Relaxed structures: P4/mbm YB4(100) on Imm2 Cu2GeTe3(010)

5 cells of YB4(100) on 6 of Cu2GeTe3(010), with [010] along [10-1]; the film is strained by +4.5% and +1.6% in the plane and −1.1% along its normal. The learned potential PET-MAD placed the film on the substrate, for up to three pairs of terminations. DFT then relaxed up to 6 Å on each side of the interface, with the rest of the substrate held and the rest of the film rigid, and the same atoms of each slab alone.

The interface (160 B, 24 Cu, 12 Ge, 36 Te and 40 Y atoms), relaxed in r2SCAN+rVV10:
272
Lattice="4.2799 5.8861 0 -17.1195 11.7723 0 0 0 40.32" pbc="T T F"
Te -2.147 4.366 7.184
Te 2.133 4.366 7.184
Te -10.706 10.252 7.184
Te -6.427 10.252 7.184
Te -2.147 10.252 7.184
Te -10.706 16.138 7.184
Cu -4.285 5.487 7.864
Cu -0.005 5.487 7.864
Cu -12.845 11.373 7.864
Cu -8.565 11.373 7.864
Cu -4.285 11.373 7.864
Cu -12.845 17.259 7.864
Ge -2.143 3.132 9.438
Ge 2.137 3.132 9.438
Ge -10.703 9.018 9.438
Ge -6.423 9.018 9.438
Ge -2.143 9.018 9.438
Ge -10.703 14.904 9.438
Te -0.003 1.495 9.484
Te -8.562 7.381 9.484
Te -4.283 7.381 9.484
Te -0.003 7.382 9.484
Te -12.842 13.268 9.484
Te -8.562 13.268 9.484
Cu 0.002 0.016 11.563
Te -6.418 4.535 11.639
Te -2.139 4.535 11.639
Te 2.141 4.535 11.639
Cu -8.558 5.902 11.563
Cu -4.278 5.902 11.563
Cu 0.002 5.902 11.563
Te -14.978 10.421 11.639
Te -10.698 10.421 11.639
Te -6.418 10.421 11.639
Cu -12.837 11.789 11.563
Cu -8.558 11.789 11.563
Cu -2.089 2.808 13.483
Te -4.28 7.523 13.46
Cu -14.914 14.581 13.496
Te 0.046 1.496 13.628
Te 0.003 7.471 13.576
Cu -6.452 8.779 13.557
Te -12.76 13.25 13.596
Cu -10.667 14.698 13.639
Te -8.53 7.38 13.712
Cu -10.631 8.835 13.737
Cu -2.125 8.845 13.652
Te -8.515 13.345 13.665
Te -2.293 4.505 15.388
Te 2.252 4.426 15.494
Te -6.201 10.322 15.651
Te -10.803 16.235 15.74
Ge 0.024 5.988 15.777
Ge -4.365 6.225 15.76
Te -2.131 10.204 15.857
Ge -8.441 11.852 15.879
Ge -12.85 12.026 15.975
Ge 0.002 0.406 16.108
Te -10.609 10.243 16.113
Ge -8.446 6.217 16.244
Cu 1.852 2.97 17.46
Cu -2.605 4.009 17.849
Te -8.887 13.823 18.021
Te 1.201 7.44 18.077
Cu -1.697 9.292 18.207
Cu -5.473 10.888 18.216
Cu -11.525 16.041 18.194
Te -7.092 8.65 18.611
Te -13.859 13.055 18.639
Te -0.162 3.89 18.705
Te -3.729 6.14 18.69
Cu -10.615 10.648 18.779
Y 2.595 4.04 20.133
Y -1.026 6.532 20.095
Y -4.325 8.829 20.112
Y -7.885 11.173 20.146
B -4.952 11.584 20.082
Y -11.21 13.541 20.1
B -11.755 16.327 20.138
B 1.892 7.025 20.172
B -1.528 9.296 20.175
B -8.34 14.015 20.166
B -10.687 10.768 20.801
B -0.45 3.655 20.931
B -7.33 8.38 20.868
B -14.178 13.091 20.928
B -3.908 6.021 20.96
B -11.72 9.386 21.047
B -1.485 2.303 21.149
B -8.343 6.985 21.055
B -15.171 11.705 21.134
B -4.926 4.65 21.162
B 3.097 6.465 21.306
B -3.772 11.168 21.316
B -5.781 12.564 21.277
B -7.157 13.537 21.306
B -9.183 14.957 21.348
B -12.609 17.291 21.315
B 1.058 7.883 21.406
B -0.344 8.836 21.381
B -2.363 10.23 21.375
B -10.587 15.892 21.36
B 1.334 6.119 21.607
B -5.522 10.825 21.638
B -8.921 13.201 21.641
B -2.089 8.49 21.684
B -12.33 15.54 21.662
B 0.323 4.734 21.982
B -3.12 7.099 22.005
B -6.554 9.432 21.973
B -9.955 11.805 21.97
B -13.365 14.149 21.989
B -2.066 1.444 22.616
Y 0.847 1.926 22.639
Y -2.585 4.3 22.636
B -8.943 6.168 22.588
Y -6.046 6.657 22.629
B -12.315 8.532 22.592
Y -9.432 8.992 22.608
B -15.774 10.879 22.635
Y -12.825 11.354 22.61
B -5.521 3.819 22.659
Y 3.017 4.892 23.632
Y -3.854 9.618 23.64
Y -7.264 11.966 23.628
Y -10.684 14.319 23.64
B 0.085 4.439 23.665
B -3.351 6.792 23.675
Y -0.427 7.263 23.655
B -6.773 9.136 23.66
B -10.187 11.5 23.658
B -13.606 13.843 23.666
B -1.839 1.757 24.301
B -5.277 4.133 24.322
B -8.702 6.487 24.281
B -12.111 8.837 24.286
B -15.553 11.199 24.307
B -0.812 3.163 24.629
B -4.242 5.522 24.642
B -7.668 7.876 24.631
B -11.082 10.229 24.627
B -14.51 12.584 24.635
B 0.934 3.493 24.901
B -1.095 4.897 24.901
B -2.495 5.847 24.905
B -4.522 7.253 24.906
B -5.92 8.201 24.904
B -7.944 9.607 24.9
B -9.339 10.555 24.898
B -11.364 11.961 24.9
B -12.763 12.906 24.904
B -14.787 14.316 24.9
B 0.653 5.231 25.174
B -2.775 7.587 25.179
B -6.199 9.941 25.169
B -9.617 12.294 25.172
B -13.041 14.647 25.174
B 1.673 6.629 25.507
B -1.751 8.984 25.507
B -5.175 11.338 25.507
B -8.599 13.693 25.507
B -12.023 16.047 25.507
Y 0.264 1.142 26.175
Y -3.159 3.497 26.175
B -0.234 3.969 26.15
Y -6.583 5.851 26.175
B -3.658 6.324 26.15
Y -10.007 8.206 26.175
B -7.082 8.678 26.15
Y -13.431 10.56 26.175
B -10.505 11.033 26.15
B -13.929 13.387 26.15
Y 2.401 4.086 27.158
Y -1.023 6.441 27.158
B 1.906 6.912 27.181
Y -4.447 8.795 27.158
B -1.518 9.267 27.181
Y -7.871 11.15 27.158
B -4.941 11.621 27.181
Y -11.295 13.504 27.158
B -8.365 13.976 27.181
B -11.789 16.33 27.181
B -0.467 3.686 27.826
B -3.891 6.04 27.826
B -7.314 8.395 27.826
B -10.738 10.749 27.826
B -14.162 13.104 27.826
B -1.49 2.293 28.155
B -4.914 4.647 28.155
B -8.338 7.002 28.155
B -11.761 9.356 28.155
B -15.185 11.71 28.155
B 3.078 6.44 28.427
B 1.045 7.848 28.43
B -0.346 8.794 28.427
B -2.379 10.203 28.43
B -3.77 11.149 28.427
B -5.803 12.557 28.43
B -7.194 13.503 28.427
B -9.227 14.912 28.43
B -10.617 15.858 28.427
B -12.651 17.266 28.43
B 1.323 6.111 28.676
B -2.101 8.465 28.676
B -5.525 10.82 28.676
B -8.949 13.174 28.676
B -12.373 15.529 28.676
B 0.3 4.729 29.026
B -3.123 7.083 29.026
B -6.547 9.438 29.026
B -9.971 11.792 29.026
B -13.395 14.146 29.026
B -2.072 1.467 29.648
B -5.496 3.821 29.648
B -8.92 6.176 29.648
B -12.344 8.53 29.648
B -15.768 10.885 29.648
Y 0.874 1.98 29.673
Y -2.55 4.335 29.673
Y -5.974 6.689 29.673
Y -9.398 9.044 29.673
Y -12.822 11.398 29.673
B 0.051 4.394 30.696
Y 2.935 4.84 30.697
B -3.373 6.748 30.696
Y -0.489 7.195 30.697
B -6.797 9.103 30.696
Y -3.913 9.55 30.697
B -10.221 11.457 30.696
Y -7.337 11.904 30.697
B -13.645 13.812 30.696
Y -10.761 14.258 30.697
B -1.848 1.746 31.344
B -5.272 4.1 31.344
B -8.696 6.455 31.344
B -12.12 8.809 31.344
B -15.544 11.164 31.344
B -0.831 3.138 31.595
B -4.254 5.492 31.595
B -7.678 7.847 31.595
B -11.102 10.201 31.595
B -14.526 12.555 31.595
B 0.92 3.486 31.982
B -1.106 4.886 31.982
B -2.504 5.84 31.982
B -4.529 7.24 31.982
B -5.928 8.195 31.982
B -7.953 9.595 31.982
B -9.351 10.549 31.982
B -11.377 11.949 31.982
B -12.775 12.904 31.982
B -14.801 14.304 31.982
B 0.615 5.194 32.294
B 1.597 6.569 32.302
B -2.809 7.548 32.294
B -1.827 8.923 32.302
B -6.233 9.902 32.294
B -5.251 11.278 32.302
B -9.657 12.257 32.294
B -8.675 13.632 32.302
B -13.081 14.611 32.294
B -12.099 15.987 32.302
Y 0.371 1.217 33.092
Y -3.053 3.571 33.092
Y -6.477 5.926 33.092
Y -9.901 8.28 33.092
Y -13.325 10.635 33.092
B -0.336 3.84 33.15
B -3.76 6.194 33.15
B -7.183 8.549 33.15
B -10.607 10.903 33.15
B -14.031 13.258 33.15

The strained slab of P4/mbm YB4(100) alone (160 B and 40 Y atoms), relaxed in r2SCAN+rVV10:
200
Lattice="4.2799 5.8861 0 -17.1195 11.7723 0 0 0 26.88" pbc="T T F"
B 1.816 6.799 6.924
B -1.608 9.154 6.924
B -5.032 11.508 6.924
B -8.456 13.863 6.924
B -11.88 16.217 6.924
Y 2.571 4.216 6.965
Y -0.854 6.571 6.966
Y -4.277 8.925 6.965
Y -7.702 11.28 6.966
Y -11.125 13.634 6.966
B -1.515 2.274 7.816
B -4.939 4.629 7.816
B -8.363 6.983 7.816
B -11.787 9.338 7.816
B -15.21 11.692 7.816
B -0.547 3.645 7.853
B -3.97 6 7.852
B -7.394 8.354 7.853
B -10.818 10.708 7.852
B -14.242 13.063 7.852
B 3.064 6.442 8.108
B 1.046 7.843 8.104
B -0.36 8.796 8.108
B -2.378 10.198 8.104
B -3.784 11.15 8.108
B -5.802 12.552 8.104
B -7.208 13.505 8.108
B -9.226 14.907 8.104
B -10.631 15.859 8.108
B -12.65 17.261 8.104
B 1.328 6.11 8.506
B -2.096 8.465 8.506
B -5.52 10.819 8.506
B -8.944 13.174 8.506
B -12.367 15.528 8.506
B 0.315 4.734 8.759
B -3.108 7.089 8.759
B -6.532 9.443 8.759
B -9.956 11.798 8.759
B -13.38 14.152 8.759
B -2.082 1.464 9.402
Y 0.787 1.916 9.395
B -5.505 3.819 9.402
Y -2.638 4.271 9.395
B -8.929 6.173 9.402
Y -6.061 6.625 9.395
B -12.353 8.527 9.402
Y -9.486 8.98 9.395
B -15.777 10.882 9.402
Y -12.909 11.334 9.395
B 0.078 4.425 10.444
Y 3.009 4.915 10.434
B -3.346 6.78 10.444
Y -0.415 7.269 10.434
B -6.77 9.134 10.444
Y -3.839 9.624 10.434
B -10.194 11.489 10.444
Y -7.263 11.978 10.434
B -13.618 13.843 10.444
Y -10.687 14.333 10.434
B -1.84 1.798 11.074
B -5.264 4.152 11.074
B -8.688 6.507 11.075
B -12.111 8.861 11.074
B -15.535 11.216 11.074
B -0.816 3.176 11.426
B -4.24 5.53 11.426
B -7.663 7.885 11.426
B -11.087 10.239 11.426
B -14.511 12.594 11.426
B 0.932 3.5 11.669
B -1.093 4.904 11.665
B -2.491 5.855 11.669
B -4.516 7.259 11.665
B -5.915 8.209 11.669
B -7.94 9.613 11.665
B -9.339 10.564 11.669
B -11.364 11.968 11.665
B -12.763 12.918 11.669
B -14.788 14.322 11.665
B 0.656 5.239 11.952
B -2.768 7.593 11.952
B -6.192 9.948 11.952
B -9.616 12.302 11.952
B -13.039 14.657 11.952
B 1.676 6.641 12.28
B -1.748 8.996 12.28
B -5.172 11.35 12.28
B -8.595 13.705 12.28
B -12.019 16.059 12.28
Y 0.268 1.155 12.948
Y -3.156 3.509 12.948
B -0.23 3.981 12.924
Y -6.58 5.863 12.948
B -3.654 6.336 12.924
Y -10.004 8.218 12.948
B -7.078 8.69 12.924
Y -13.427 10.572 12.948
B -10.502 11.045 12.924
B -13.926 13.399 12.924
Y 2.404 4.098 13.932
Y -1.019 6.453 13.932
Y -4.443 8.807 13.932
Y -7.867 11.162 13.932
Y -11.291 13.516 13.932
B 1.91 6.924 13.955
B -1.514 9.279 13.955
B -4.938 11.633 13.955
B -8.362 13.988 13.955
B -11.786 16.342 13.955
B -0.463 3.698 14.599
B -3.887 6.052 14.599
B -7.311 8.407 14.599
B -10.735 10.761 14.599
B -14.159 13.116 14.599
B -1.486 2.305 14.928
B -4.91 4.659 14.928
B -8.334 7.014 14.928
B -11.758 9.368 14.928
B -15.182 11.723 14.928
B 3.082 6.452 15.201
B 1.048 7.861 15.204
B -0.342 8.807 15.201
B -2.376 10.215 15.204
B -3.766 11.161 15.201
B -5.8 12.569 15.204
B -7.19 13.515 15.201
B -9.223 14.924 15.204
B -10.614 15.87 15.201
B -12.647 17.278 15.204
B 1.326 6.123 15.45
B -2.098 8.477 15.45
B -5.521 10.832 15.45
B -8.945 13.186 15.45
B -12.369 15.541 15.45
B 0.304 4.741 15.799
B -3.12 7.095 15.799
B -6.544 9.45 15.799
B -9.968 11.804 15.799
B -13.392 14.159 15.799
B -2.069 1.479 16.422
Y 0.877 1.992 16.447
B -5.492 3.833 16.422
Y -2.547 4.347 16.447
B -8.916 6.188 16.422
Y -5.971 6.701 16.447
B -12.34 8.542 16.422
Y -9.395 9.056 16.447
B -15.764 10.897 16.422
Y -12.818 11.41 16.447
B 0.054 4.406 17.47
Y 2.939 4.853 17.47
B -3.37 6.761 17.47
Y -0.485 7.207 17.47
B -6.794 9.115 17.47
Y -3.909 9.562 17.47
B -10.217 11.47 17.47
Y -7.333 11.916 17.47
B -13.641 13.824 17.47
Y -10.757 14.27 17.47
B -1.844 1.758 18.118
B -5.268 4.112 18.118
B -8.692 6.467 18.118
B -12.116 8.821 18.118
B -15.54 11.176 18.118
B -0.827 3.15 18.369
B -4.251 5.504 18.369
B -7.675 7.859 18.369
B -11.099 10.213 18.369
B -14.523 12.568 18.369
B 0.924 3.498 18.755
B -1.102 4.898 18.756
B -2.5 5.853 18.755
B -4.526 7.252 18.756
B -5.924 8.207 18.755
B -7.95 9.607 18.756
B -9.348 10.562 18.755
B -11.373 11.961 18.756
B -12.772 12.916 18.755
B -14.797 14.316 18.756
B 0.618 5.206 19.068
B 1.6 6.581 19.076
B -2.806 7.56 19.068
B -1.824 8.935 19.076
B -6.23 9.915 19.068
B -5.247 11.29 19.076
B -9.654 12.269 19.068
B -8.671 13.644 19.076
B -13.078 14.623 19.068
B -12.095 15.999 19.076
Y 0.374 1.229 19.866
Y -3.049 3.583 19.866
B -0.332 3.852 19.924
Y -6.473 5.938 19.866
B -3.756 6.207 19.924
Y -9.897 8.292 19.866
B -7.18 8.561 19.924
Y -13.321 10.647 19.866
B -10.604 10.915 19.924
B -14.028 13.27 19.924
